Relaxed crystal structures

Ca3Ga2P4 (C2/c), relaxed in HSE06:
{"group": "C2/c", "cell": {"a": 12.64, "b": 9.863, "c": 6.459, "beta": 91.05}, "sites": [["Ca", "4e", 0, 0.1006, 0.25], ["Ca", "8f", 0.1216, 0.3725, 0.9748], ["Ga", "8f", 0.2027, 0.1218, 0.5919], ["P", "8f", 0.114, 0.3281, 0.478], ["P", "8f", 0.1539, 0.0876, 0.9385]]}

Al2SbP (I-42d), relaxed in HSE06:
{"group": "I-42d", "cell": {"a": 5.825, "c": 11.555}, "sites": [["Al", "8d", 0.2875, 0.25, 0.125], ["Sb", "4a", 0, 0, 0], ["P", "4b", 0, 0, 0.5]]}

Al2SbP (P-4m2), relaxed in HSE06:
{"group": "P-4m2", "cell": {"a": 4.109, "c": 5.836}, "sites": [["P", "1a", 0, 0, 0], ["Sb", "1c", 0.5, 0.5, 0.5], ["Al", "2g", 0, 0.5, 0.2228]]}

Ga7AlN8 (P3m1), relaxed in HSE06:
{"group": "P3m1", "cell": {"a": 6.348, "c": 5.155}, "sites": [["Al", "1a", 0, 0, 0], ["Ga", "3d", 0.4998, 0.5002, 0.0007], ["Ga", "1c", "2/3", "1/3", 0.5009], ["Ga", "3d", 0.1658, 0.8342, 0.5008], ["N", "1a", 0, 0, 0.368], ["N", "3d", 0.4998, 0.5002, 0.3793], ["N", "1c", "2/3", "1/3", 0.8786], ["N", "3d", 0.1631, 0.8369, 0.8806]]}

Al3O3(PO4) (R3m), relaxed in HSE06:
{"group": "R3m", "cell": {"a": 7.698, "c": 6.511}, "sites": [["Al", "9b", 0.1273, 0.8727, 0], ["P", "3a", 0, 0, 0.5831], ["O", "3a", 0, 0, 0.8259], ["O", "9b", 0.2064, 0.7936, 0.7722], ["O", "9b", 0.2247, 0.7753, 0.1873]]}

AlPO4 (P3121), relaxed in HSE06:
{"group": "P3_121", "cell": {"a": 5.012, "c": 11.07}, "sites": [["Al", "3a", 0.4727, 0, "1/3"], ["P", "3b", 0.4732, 0, "5/6"], ["O", "6c", 0.4184, 0.2811, 0.4017], ["O", "6c", 0.4183, 0.2472, 0.8883]]}
